Relaxed structures from a DFT study of Co at the coincidence interface of Ru(0001) with O-terminated α-quartz SiO2(0001)

They can include metastable forms and reference structures, such as a clean host or a free molecule. Learned potentials proposed many of the starting structures, and made any amorphous part.

A periodic cell (CoO48Ru90Si20, net moment 2.3 μB), relaxed in r2SCAN with the first 25 atoms held:
159
Lattice="9.4652 2.342 0 -6.7608 7.0261 0 0.3336 -0.0335 25.4261" pbc="T T T"
Si 2.09 1.326 21.896
Si 6.592 3.058 21.914
Si 3.557 6.033 21.892
Si -1.089 5.077 21.99
O 6.552 4.449 22.728
O 3.452 4.636 22.679
O 1.813 2.608 22.83
O -4.709 7.048 22.891
O 6.249 1.89 23.028
O -1.665 6.231 23.013
O 3.222 7.204 22.991
O -0.812 3.856 23.058
Ru -3.401 7.061 24.588
Ru -0.599 7.055 24.646
Ru 7.449 2.318 24.739
Ru -0.624 2.4 24.715
Ru 2.076 2.408 24.726
Ru 4.856 2.367 24.683
Ru -1.95 4.682 24.677
Ru 0.694 4.678 24.705
Ru 3.458 4.68 24.659
Ru 6.185 4.686 24.655
Ru 2.101 7.044 24.679
Ru -5.979 7.071 24.673
Ru 4.692 7.06 24.674
Ru 1.763 0.83 1.291
Ru -2.318 3.176 1.304
Ru 0.401 3.173 1.326
Ru 3.116 3.177 1.305
Ru 5.805 3.199 1.316
Ru 8.522 3.173 1.298
Ru -3.662 5.536 1.265
Ru -0.961 5.538 1.288
Ru 1.752 5.516 1.279
Ru 4.461 5.521 1.281
Ru -2.301 7.856 1.277
Ru 0.399 7.861 1.33
Ru 3.087 7.868 1.312
Ru -0.955 2.396 3.449
Ru 1.763 2.396 3.433
Ru 4.453 2.396 3.442
Ru 7.166 2.405 3.447
Ru -2.317 4.743 3.422
Ru 0.406 4.748 3.428
Ru 3.107 4.741 3.442
Ru 5.796 4.749 3.434
Ru -6.358 7.089 3.442
Ru -3.651 7.084 3.43
Ru -0.956 7.086 3.433
Ru 1.751 7.074 3.437
Ru 4.459 7.08 3.429
Ru 1.76 0.832 5.59
Ru -2.307 3.177 5.571
Ru 0.403 3.177 5.578
Ru 3.11 3.178 5.577
Ru 5.806 3.176 5.59
Ru 8.517 3.172 5.573
Ru -3.66 5.521 5.572
Ru -0.952 5.518 5.572
Ru 1.755 5.515 5.576
Ru 4.457 5.52 5.585
Ru -2.303 7.861 5.574
Ru 0.399 7.857 5.582
Ru 3.107 7.857 5.593
Ru -0.952 2.392 7.706
Ru 1.757 2.389 7.707
Ru 4.462 2.386 7.745
Ru 7.157 2.391 7.71
Ru -2.296 4.733 7.706
Ru 0.394 4.735 7.709
Ru 3.116 4.736 7.727
Ru 5.803 4.728 7.711
Ru -6.345 7.081 7.717
Ru -3.644 7.08 7.72
Ru -0.959 7.079 7.71
Ru 1.751 7.076 7.715
Ru 4.466 7.066 7.725
Ru -2.31 3.149 9.827
Ru 0.392 3.158 9.82
Ru 8.517 3.172 9.819
Ru 1.775 5.502 9.838
Ru 3.108 7.831 9.82
Ru 1.801 0.813 9.866
Ru 5.805 3.148 9.88
Ru 3.128 3.186 9.862
Ru -3.648 5.532 9.857
Ru -0.958 5.535 9.864
Ru 4.444 5.481 9.885
Ru -2.313 7.844 9.886
Ru 0.378 7.845 9.858
Ru 1.733 2.384 11.849
Ru 0.429 4.692 11.817
Ru -6.399 7.035 11.817
Ru -0.921 2.382 11.862
Co 4.485 2.444 11.89
Ru 7.271 2.398 11.89
Ru -2.312 4.63 11.86
Ru 5.842 4.793 11.921
Ru 1.715 7.052 11.853
Ru 4.458 7.13 11.865
Ru -0.865 7.038 12.009
Ru 3.039 4.69 12.063
Ru -3.712 6.982 12.057
O -2.256 7.959 13.377
O 8.856 2.147 13.584
O 4.034 3.414 13.573
O -3.004 3.659 13.574
O 1.546 4.507 13.603
O 0.465 6.888 13.647
O -4.545 5.752 13.711
O -0.784 2.386 13.823
Si 4.482 2.165 14.517
Si -0.345 1.051 14.608
Si -3.712 4.681 14.624
Si 1.052 5.713 14.611
O 1.199 1.256 15.054
O 5.941 2.554 15.081
O 2.269 6.366 15.432
O -2.581 5.434 15.497
O 4.847 6.135 15.617
O 0.005 5.084 15.651
O 3.596 1.718 15.785
O 8.347 3.009 15.976
Si 2.113 1.407 16.369
Si 6.856 2.599 16.416
Si -1.369 5.002 16.482
Si 3.477 6.079 16.457
O -1.574 3.507 17.043
O 3.294 4.625 17.12
O 0.029 8.163 17.083
O 1.66 2.623 17.339
O -4.705 7.09 17.253
O 6.415 3.707 17.512
O 3.493 7.167 17.631
O -1.342 6.019 17.731
Si -2.264 2.609 18.199
Si 2.374 3.812 18.171
Si -0.718 7.394 18.289
Si -5.437 6.156 18.354
O 4.839 1.242 18.889
O 1.24 4.744 18.852
O 6.087 5.816 18.975
O 2.703 9.155 19.003
O -1.138 2.12 19.252
O 3.289 3.267 19.37
O 0.371 7.121 19.448
O -4.333 5.831 19.497
Si 4.3 2.223 20.047
Si 1.153 5.845 20.041
Si -0.423 0.923 20.071
Si -3.568 4.562 20.15
O 2.625 6.209 20.573
O 5.517 3.035 20.712
O 0.953 1.391 20.752
O -2.116 4.923 20.763
O 3.537 1.361 21.175
O 8.039 2.747 21.233
O 0.353 5.351 21.349
O 5.049 6.317 21.368

A periodic cell (CoO48Ru90Si20, net moment 1.2 μB), relaxed in r2SCAN with the first 25 atoms held:
159
Lattice="9.4652 2.342 0 -6.7608 7.0261 0 0.3336 -0.0335 25.4261" pbc="T T T"
Si 2.09 1.326 21.896
Si 6.592 3.058 21.914
Si 3.557 6.033 21.892
Si -1.089 5.077 21.99
O 6.552 4.449 22.728
O 3.452 4.636 22.679
O 1.813 2.608 22.83
O -4.709 7.048 22.891
O 6.249 1.89 23.028
O -1.665 6.231 23.013
O 3.222 7.204 22.991
O -0.812 3.856 23.058
Ru -3.401 7.061 24.588
Ru -0.599 7.055 24.646
Ru 7.449 2.318 24.739
Ru -0.624 2.4 24.715
Ru 2.076 2.408 24.726
Ru 4.856 2.367 24.683
Ru -1.95 4.682 24.677
Ru 0.694 4.678 24.705
Ru 3.458 4.68 24.659
Ru 6.185 4.686 24.655
Ru 2.101 7.044 24.679
Ru -5.979 7.071 24.673
Ru 4.692 7.06 24.674
Ru 1.763 0.833 1.291
Ru -2.319 3.179 1.304
Ru 0.401 3.177 1.324
Ru 3.115 3.181 1.306
Ru 5.805 3.203 1.318
Ru 8.522 3.177 1.298
Ru -3.662 5.54 1.265
Ru -0.961 5.542 1.286
Ru 1.751 5.52 1.279
Ru 4.461 5.526 1.281
Ru -2.302 7.859 1.279
Ru 0.398 7.864 1.33
Ru 3.087 7.873 1.312
Ru -0.956 2.406 3.447
Ru 1.761 2.406 3.433
Ru 4.451 2.405 3.437
Ru 7.166 2.414 3.449
Ru 3.104 4.749 3.439
Ru -2.317 4.752 3.42
Ru 0.405 4.755 3.437
Ru 5.797 4.758 3.437
Ru -6.36 7.098 3.441
Ru -3.652 7.092 3.434
Ru -0.955 7.093 3.435
Ru 1.749 7.083 3.435
Ru 4.46 7.088 3.429
Ru 1.758 0.845 5.58
Ru -2.309 3.192 5.579
Ru 0.401 3.192 5.577
Ru 3.107 3.192 5.584
Ru 5.803 3.189 5.588
Ru 8.515 3.186 5.572
Ru -3.661 5.536 5.572
Ru -0.953 5.532 5.574
Ru 1.752 5.53 5.578
Ru 4.455 5.535 5.577
Ru -2.305 7.873 5.573
Ru 0.398 7.871 5.581
Ru 3.105 7.872 5.586
Ru 0.413 0.077 7.716
Ru -0.954 2.411 7.701
Ru 1.753 2.405 7.706
Ru 4.461 2.401 7.734
Ru 7.156 2.412 7.714
Ru 5.8 4.743 7.716
Ru -2.298 4.755 7.702
Ru 0.393 4.755 7.721
Ru 3.109 4.754 7.722
Ru -3.651 7.101 7.726
Ru -0.965 7.098 7.717
Ru 1.746 7.095 7.71
Ru 4.462 7.089 7.718
Ru -2.31 3.179 9.823
Ru 0.389 3.188 9.818
Ru 8.511 3.197 9.823
Ru 1.761 5.523 9.841
Ru 3.109 7.859 9.813
Ru 1.787 0.839 9.881
Ru 3.116 3.209 9.866
Ru 5.8 3.175 9.886
Ru 4.439 5.519 9.863
Ru -3.645 5.556 9.855
Ru -0.939 5.555 9.87
Ru -2.313 7.862 9.898
Ru 0.375 7.868 9.854
Co 0.397 4.708 11.803
Ru -6.411 7.042 11.82
Ru 1.704 7.108 11.847
Ru -0.93 2.421 11.864
Ru 1.713 2.445 11.862
Ru 7.259 2.441 11.896
Ru 4.448 2.507 11.943
Ru -2.302 4.666 11.86
Ru 5.798 4.815 11.902
Ru 4.46 7.151 11.853
Ru 3.038 4.717 11.971
Ru -3.723 7.001 12.05
Ru -0.854 7.052 12.007
O 1.456 4.504 13.434
O -2.246 7.974 13.391
O 8.845 2.169 13.589
O -3.042 3.652 13.558
O 0.448 6.889 13.638
O -4.558 5.762 13.714
O -0.781 2.411 13.825
O 3.873 3.332 13.773
Si 1.035 5.659 14.532
Si -0.336 1.075 14.607
Si 4.466 2.105 14.637
Si -3.723 4.682 14.618
O 1.212 1.279 15.051
O 5.938 2.513 15.137
O 2.291 6.259 15.338
O -2.561 5.421 15.463
O 0.016 5.027 15.601
O 4.855 6.158 15.649
O 3.626 1.553 15.889
O 8.361 3.026 15.977
Si 2.096 1.336 16.397
Si 6.887 2.588 16.445
Si -1.352 4.983 16.448
Si 3.454 6.027 16.428
O -1.571 3.5 17.038
O 3.289 4.563 17.081
O 0.091 8.156 17.119
O -4.799 6.994 17.223
O 1.673 2.554 17.375
O 6.433 3.695 17.533
O 3.386 7.097 17.627
O -1.31 6.014 17.685
Si -2.246 2.604 18.204
Si 2.385 3.772 18.165
Si -5.51 6.078 18.349
Si -0.699 7.374 18.288
O 1.257 4.715 18.844
O 4.85 1.212 18.889
O 6.105 5.797 18.989
O 2.662 9.112 19.022
O -1.11 2.117 19.249
O 3.315 3.257 19.364
O -4.377 5.779 19.471
O 0.364 7.082 19.462
Si 4.313 2.203 20.043
Si 1.161 5.811 20.038
Si -0.42 0.909 20.075
Si -3.572 4.551 20.151
O 2.628 6.193 20.57
O 0.965 1.37 20.74
O 5.529 3.02 20.705
O -2.125 4.944 20.763
O 3.54 1.355 21.175
O 8.045 2.754 21.247
O 0.359 5.315 21.345
O 5.053 6.312 21.377

A periodic cell (CoO48Ru90Si20, net moment 1 μB), relaxed in r2SCAN with the first 25 atoms held:
159
Lattice="9.4652 2.342 0 -6.7608 7.0261 0 0.3336 -0.0335 25.4261" pbc="T T T"
Si 2.09 1.326 21.896
Si 6.592 3.058 21.914
Si 3.557 6.033 21.892
Si -1.089 5.077 21.99
O 6.552 4.449 22.728
O 3.452 4.636 22.679
O 1.813 2.608 22.83
O -4.709 7.048 22.891
O 6.249 1.89 23.028
O -1.665 6.231 23.013
O 3.222 7.204 22.991
O -0.812 3.856 23.058
Ru -3.401 7.061 24.588
Ru -0.599 7.055 24.646
Ru 7.449 2.318 24.739
Ru -0.624 2.4 24.715
Ru 2.076 2.408 24.726
Ru 4.856 2.367 24.683
Ru -1.95 4.682 24.677
Ru 0.694 4.678 24.705
Ru 3.458 4.68 24.659
Ru 6.185 4.686 24.655
Ru 2.101 7.044 24.679
Ru -5.979 7.071 24.673
Ru 4.692 7.06 24.674
Ru 1.761 0.834 1.289
Ru -2.32 3.181 1.303
Ru 0.399 3.177 1.326
Ru 3.114 3.181 1.307
Ru 5.804 3.203 1.319
Ru 8.521 3.177 1.296
Ru -3.663 5.54 1.266
Ru -0.963 5.543 1.287
Ru 1.75 5.52 1.28
Ru 4.46 5.526 1.281
Ru -2.302 7.859 1.279
Ru 0.397 7.865 1.33
Ru 3.085 7.874 1.309
Ru -0.958 2.406 3.447
Ru 1.758 2.406 3.433
Ru 4.449 2.405 3.437
Ru 7.164 2.415 3.446
Ru -2.321 4.754 3.423
Ru 0.402 4.756 3.429
Ru 3.101 4.751 3.441
Ru 5.794 4.76 3.436
Ru -6.362 7.099 3.448
Ru -3.656 7.092 3.432
Ru -0.958 7.095 3.438
Ru 1.748 7.085 3.434
Ru 4.457 7.091 3.428
Ru 1.753 0.847 5.582
Ru -2.313 3.194 5.569
Ru 0.398 3.193 5.585
Ru 3.104 3.194 5.575
Ru 5.798 3.192 5.586
Ru 8.511 3.188 5.571
Ru -3.665 5.537 5.582
Ru -0.957 5.535 5.575
Ru 1.748 5.532 5.579
Ru 4.451 5.537 5.577
Ru -2.31 7.875 5.573
Ru 0.393 7.873 5.581
Ru 3.102 7.875 5.586
Ru 0.406 0.078 7.723
Ru -0.959 2.413 7.7
Ru 1.751 2.406 7.706
Ru 4.458 2.405 7.735
Ru 7.153 2.414 7.706
Ru 5.797 4.747 7.715
Ru -2.302 4.755 7.708
Ru 0.388 4.759 7.712
Ru 3.108 4.755 7.728
Ru -3.656 7.104 7.722
Ru -0.97 7.106 7.721
Ru 1.743 7.103 7.708
Ru 4.455 7.092 7.716
Ru -2.315 3.182 9.822
Ru 0.383 3.178 9.821
Ru 8.51 3.197 9.816
Ru 1.768 5.54 9.835
Ru 3.099 7.882 9.82
Ru 1.769 0.822 9.886
Ru 3.122 3.2 9.86
Ru 5.804 3.179 9.886
Ru 4.435 5.522 9.868
Ru -3.654 5.553 9.858
Ru -0.964 5.565 9.855
Ru -2.319 7.869 9.902
Ru 0.377 7.873 9.862
Co 0.37 0.048 11.811
Ru 0.433 4.737 11.806
Ru -0.934 2.408 11.865
Ru 1.725 2.415 11.854
Ru 7.277 2.427 11.895
Ru 4.46 2.53 11.945
Ru -2.294 4.654 11.863
Ru 5.811 4.824 11.906
Ru 1.72 7.109 11.86
Ru 4.439 7.16 11.853
Ru 3.021 4.715 11.954
Ru -0.867 7.055 12.011
Ru -3.73 6.992 12.05
O 8.912 2.161 13.448
O -2.246 7.981 13.379
O -3.025 3.652 13.564
O 1.522 4.523 13.578
O -4.557 5.755 13.707
O 0.457 6.914 13.656
O -0.785 2.367 13.825
O 3.915 3.34 13.779
Si -0.304 1.012 14.55
Si 4.48 2.099 14.637
Si -3.72 4.681 14.617
Si 1.051 5.721 14.597
O 1.234 1.242 15.021
O 5.959 2.48 15.128
O 2.284 6.366 15.404
O -2.566 5.425 15.469
O 4.854 6.155 15.643
O 0.019 5.1 15.659
O 3.633 1.552 15.886
O 8.399 2.91 15.909
Si 2.099 1.332 16.381
Si 6.921 2.547 16.424
Si 3.466 6.046 16.449
Si -1.363 5.002 16.47
O -1.554 3.505 17.034
O 3.273 4.568 17.061
O 0.089 8.128 17.121
O -4.793 6.999 17.225
O 1.666 2.556 17.35
O 6.495 3.68 17.497
O -1.357 6.016 17.722
O 3.441 7.08 17.676
Si 2.375 3.773 18.149
Si -2.227 2.601 18.193
Si -0.711 7.372 18.301
Si -5.484 6.086 18.365
O 1.251 4.717 18.837
O 4.853 1.234 18.89
O 6.112 5.786 18.978
O 2.676 9.11 19.027
O -1.098 2.118 19.246
O 3.307 3.262 19.35
O -4.345 5.793 19.482
O 0.355 7.08 19.472
Si 4.308 2.218 20.043
Si 1.159 5.808 20.039
Si -0.418 0.908 20.075
Si -3.563 4.54 20.145
O 2.625 6.192 20.572
O 0.964 1.371 20.743
O 5.522 3.034 20.709
O -2.118 4.926 20.763
O 3.538 1.365 21.173
O 8.041 2.752 21.24
O 0.361 5.309 21.347
O 5.05 6.305 21.365

A periodic cell (CoO48Ru90Si20, net moment 1.5 μB), relaxed in r2SCAN with the first 25 atoms held:
159
Lattice="9.4652 2.342 0 -6.7608 7.0261 0 0.3336 -0.0335 25.4261" pbc="T T T"
Si 2.09 1.326 21.896
Si 6.592 3.058 21.914
Si 3.557 6.033 21.892
Si -1.089 5.077 21.99
O 6.552 4.449 22.728
O 3.452 4.636 22.679
O 1.813 2.608 22.83
O -4.709 7.048 22.891
O 6.249 1.89 23.028
O -1.665 6.231 23.013
O 3.222 7.204 22.991
O -0.812 3.856 23.058
Ru -3.401 7.061 24.588
Ru -0.599 7.055 24.646
Ru 7.449 2.318 24.739
Ru -0.624 2.4 24.715
Ru 2.076 2.408 24.726
Ru 4.856 2.367 24.683
Ru -1.95 4.682 24.677
Ru 0.694 4.678 24.705
Ru 3.458 4.68 24.659
Ru 6.185 4.686 24.655
Ru 2.101 7.044 24.679
Ru -5.979 7.071 24.673
Ru 4.692 7.06 24.674
Ru 1.76 0.834 1.29
Ru -2.321 3.18 1.302
Ru 0.398 3.176 1.326
Ru 3.113 3.18 1.307
Ru 5.803 3.202 1.318
Ru 8.52 3.176 1.298
Ru -3.664 5.539 1.264
Ru -0.965 5.542 1.285
Ru 1.75 5.519 1.28
Ru 4.459 5.526 1.281
Ru -2.304 7.858 1.28
Ru 0.396 7.863 1.33
Ru 3.083 7.872 1.312
Ru -0.963 2.405 3.446
Ru 1.755 2.404 3.436
Ru 4.446 2.403 3.437
Ru 7.16 2.413 3.448
Ru 3.1 4.749 3.441
Ru -2.323 4.751 3.432
Ru 0.399 4.753 3.427
Ru 5.791 4.758 3.434
Ru -6.365 7.098 3.44
Ru -3.657 7.09 3.43
Ru -0.963 7.092 3.434
Ru 1.745 7.081 3.437
Ru 4.455 7.087 3.428
Ru 1.75 0.844 5.581
Ru -2.316 3.189 5.572
Ru 0.393 3.189 5.584
Ru 3.1 3.19 5.577
Ru 5.796 3.187 5.586
Ru 8.507 3.184 5.571
Ru -3.668 5.533 5.574
Ru -0.963 5.53 5.573
Ru 1.745 5.527 5.578
Ru 4.449 5.534 5.586
Ru -2.314 7.872 5.582
Ru 0.388 7.869 5.572
Ru 3.097 7.871 5.585
Ru 0.401 0.076 7.716
Ru -0.969 2.409 7.702
Ru 1.742 2.402 7.711
Ru 4.452 2.4 7.736
Ru 7.147 2.408 7.714
Ru -2.313 4.746 7.718
Ru 5.794 4.744 7.716
Ru 0.38 4.751 7.704
Ru 3.104 4.752 7.726
Ru -3.658 7.096 7.718
Ru -0.975 7.099 7.712
Ru 1.736 7.098 7.711
Ru 4.449 7.086 7.717
Ru -2.331 3.189 9.846
Ru 0.366 3.174 9.821
Ru 8.495 3.198 9.825
Ru 1.753 5.534 9.823
Ru 3.093 7.87 9.814
Ru 1.783 0.836 9.873
Ru 3.106 3.201 9.854
Ru 5.792 3.175 9.885
Ru -3.656 5.537 9.855
Ru 4.434 5.521 9.876
Ru -0.996 5.551 9.853
Ru -2.322 7.862 9.909
Ru 0.362 7.859 9.854
Ru 0.338 0.048 11.818
Ru 0.41 4.726 11.796
Ru 1.705 7.095 11.846
Ru -0.946 2.405 11.882
Ru 1.712 2.422 11.857
Ru 7.234 2.42 11.893
Ru 4.438 2.558 11.944
Co -2.298 4.677 11.886
Ru 2.982 4.732 11.931
Ru 5.787 4.801 11.927
Ru 4.43 7.153 11.863
Ru -3.718 6.979 12.045
Ru -0.875 7.038 12.013
O -2.245 7.997 13.368
O -3 3.726 13.453
O 8.897 2.153 13.603
O 1.526 4.485 13.569
O 0.475 6.884 13.646
O -4.531 5.789 13.704
O -0.821 2.38 13.847
O 3.999 3.379 13.79
Si -0.312 1.061 14.621
Si 4.521 2.11 14.634
Si -3.679 4.697 14.574
Si 1.078 5.693 14.589
O 1.236 1.306 15.047
O 6.009 2.45 15.135
O -2.521 5.42 15.437
O 2.325 6.335 15.373
O 4.9 6.147 15.588
O 0.055 5.089 15.671
O 3.657 1.581 15.878
O 8.413 2.994 16.004
Si 2.125 1.379 16.39
Si 3.519 6.055 16.416
Si 6.931 2.567 16.459
Si -1.339 5.005 16.466
O -1.553 3.517 17.044
O 3.335 4.598 17.08
O -4.761 7.054 17.245
O 0.121 8.15 17.162
O 1.698 2.609 17.349
O 6.453 3.702 17.509
O 3.49 7.123 17.614
O -1.349 6.037 17.705
Si -2.236 2.609 18.197
Si 2.407 3.819 18.154
Si -0.715 7.387 18.311
Si -5.464 6.113 18.353
O 1.271 4.764 18.819
O 4.837 1.251 18.878
O 6.111 5.801 18.981
O 2.683 9.108 19.022
O -1.106 2.11 19.241
O 3.308 3.292 19.372
O -4.343 5.806 19.484
O 0.323 7.089 19.507
Si 4.304 2.229 20.043
Si 1.155 5.823 20.045
Si -0.418 0.904 20.072
Si -3.565 4.552 20.148
O 2.621 6.209 20.577
O 0.962 1.371 20.744
O 5.524 3.033 20.709
O -2.119 4.935 20.764
O 3.536 1.368 21.17
O 8.041 2.75 21.239
O 0.364 5.292 21.345
O 5.049 6.309 21.365

A periodic cell (CoO48Ru90Si20, net moment 1.8 μB), relaxed in r2SCAN with the first 25 atoms held:
159
Lattice="9.4652 2.342 0 -6.7608 7.0261 0 0.3336 -0.0335 25.4261" pbc="T T T"
Si 2.09 1.326 21.896
Si 6.592 3.058 21.914
Si 3.557 6.033 21.892
Si -1.089 5.077 21.99
O 6.552 4.449 22.728
O 3.452 4.636 22.679
O 1.813 2.608 22.83
O -4.709 7.048 22.891
O 6.249 1.89 23.028
O -1.665 6.231 23.013
O 3.222 7.204 22.991
O -0.812 3.856 23.058
Ru -3.401 7.061 24.588
Ru -0.599 7.055 24.646
Ru 7.449 2.318 24.739
Ru -0.624 2.4 24.715
Ru 2.076 2.408 24.726
Ru 4.856 2.367 24.683
Ru -1.95 4.682 24.677
Ru 0.694 4.678 24.705
Ru 3.458 4.68 24.659
Ru 6.185 4.686 24.655
Ru 2.101 7.044 24.679
Ru -5.979 7.071 24.673
Ru 4.692 7.06 24.674
Ru 1.763 0.832 1.288
Ru -2.319 3.176 1.303
Ru 0.401 3.173 1.324
Ru 3.115 3.178 1.304
Ru 5.806 3.199 1.318
Ru 8.522 3.174 1.298
Ru -3.662 5.537 1.265
Ru -0.962 5.539 1.287
Ru 1.751 5.516 1.28
Ru 4.461 5.523 1.28
Ru -2.302 7.857 1.279
Ru 0.398 7.861 1.329
Ru 3.086 7.868 1.311
Ru -0.955 2.397 3.445
Ru 1.761 2.399 3.441
Ru 4.451 2.398 3.43
Ru 7.166 2.408 3.448
Ru -2.318 4.745 3.421
Ru 0.405 4.748 3.425
Ru 3.104 4.743 3.439
Ru 5.796 4.75 3.434
Ru -6.36 7.091 3.437
Ru -3.652 7.084 3.43
Ru -0.956 7.086 3.436
Ru 1.751 7.075 3.435
Ru 4.459 7.081 3.427
Ru 1.758 0.832 5.576
Ru -2.31 3.18 5.569
Ru 0.4 3.18 5.576
Ru 3.108 3.182 5.574
Ru 5.805 3.179 5.587
Ru 8.515 3.174 5.578
Ru -3.66 5.522 5.571
Ru -0.956 5.522 5.572
Ru 1.752 5.517 5.582
Ru 4.456 5.524 5.576
Ru -2.305 7.862 5.578
Ru 0.397 7.859 5.572
Ru 3.104 7.856 5.588
Ru -0.958 2.396 7.699
Ru 1.753 2.389 7.703
Ru 4.462 2.389 7.719
Ru 7.157 2.396 7.713
Ru -2.297 4.738 7.713
Ru 0.392 4.741 7.702
Ru 3.112 4.741 7.725
Ru 5.801 4.729 7.723
Ru -6.35 7.08 7.704
Ru -3.644 7.079 7.719
Ru -0.965 7.085 7.719
Ru 1.748 7.079 7.713
Ru 4.463 7.069 7.723
Ru 1.795 0.821 9.829
Ru -2.309 3.162 9.828
Ru 0.4 3.158 9.795
Ru 3.11 3.185 9.827
Ru 8.52 3.183 9.819
Ru 1.772 5.503 9.842
Ru 3.105 7.834 9.814
Ru 5.808 3.152 9.884
Ru -3.648 5.533 9.865
Ru -0.957 5.542 9.865
Ru 4.442 5.489 9.882
Ru -2.316 7.846 9.9
Ru 0.378 7.849 9.854
Co 1.727 2.355 11.78
Ru 0.435 4.679 11.818
Ru -6.389 7.042 11.809
Ru 1.717 7.093 11.848
Ru -0.909 2.398 11.865
Ru 7.267 2.416 11.891
Ru 4.421 2.505 11.918
Ru -2.3 4.649 11.867
Ru 5.845 4.782 11.909
Ru 4.441 7.126 11.861
Ru -0.851 7.026 12.02
Ru 3.018 4.661 12.054
Ru -3.726 6.974 12.058
O -2.251 8 13.375
O 8.883 2.165 13.58
O -3.039 3.657 13.566
O 1.525 4.597 13.594
O 3.926 3.387 13.742
O -4.562 5.762 13.709
O 0.441 6.963 13.664
O -0.815 2.396 13.832
Si -0.335 1.071 14.607
Si 4.47 2.14 14.616
Si -3.732 4.683 14.62
Si 1.033 5.782 14.615
O 1.207 1.292 15.059
O 5.941 2.529 15.13
O 2.253 6.421 15.445
O -2.588 5.429 15.484
O 4.826 6.156 15.63
O -0.002 5.125 15.651
O 3.618 1.603 15.865
O 8.364 3.004 15.975
Si 2.098 1.362 16.396
Si 6.884 2.593 16.443
Si -1.376 5.015 16.476
Si 3.452 6.072 16.461
O -1.56 3.518 17.043
O 3.254 4.592 17.065
O 0.064 8.162 17.119
O -4.771 7.02 17.232
O 1.669 2.569 17.385
O 6.439 3.711 17.525
O -1.362 6.034 17.724
O 3.465 7.1 17.692
Si -2.247 2.621 18.203
Si 2.372 3.798 18.166
Si -0.722 7.393 18.301
Si -5.473 6.115 18.373
O 1.242 4.74 18.844
O 4.836 1.251 18.887
O 6.099 5.825 18.975
O 2.677 9.137 19.016
O -1.123 2.13 19.258
O 3.31 3.297 19.367
O -4.349 5.828 19.507
O 0.348 7.102 19.471
Si 4.302 2.235 20.045
Si 1.152 5.832 20.043
Si -0.424 0.922 20.076
Si -3.569 4.564 20.153
O 2.621 6.207 20.576
O 0.959 1.382 20.747
O 5.524 3.038 20.71
O -2.119 4.934 20.765
O 3.535 1.373 21.171
O 8.042 2.752 21.241
O 0.359 5.326 21.351
O 5.05 6.31 21.368
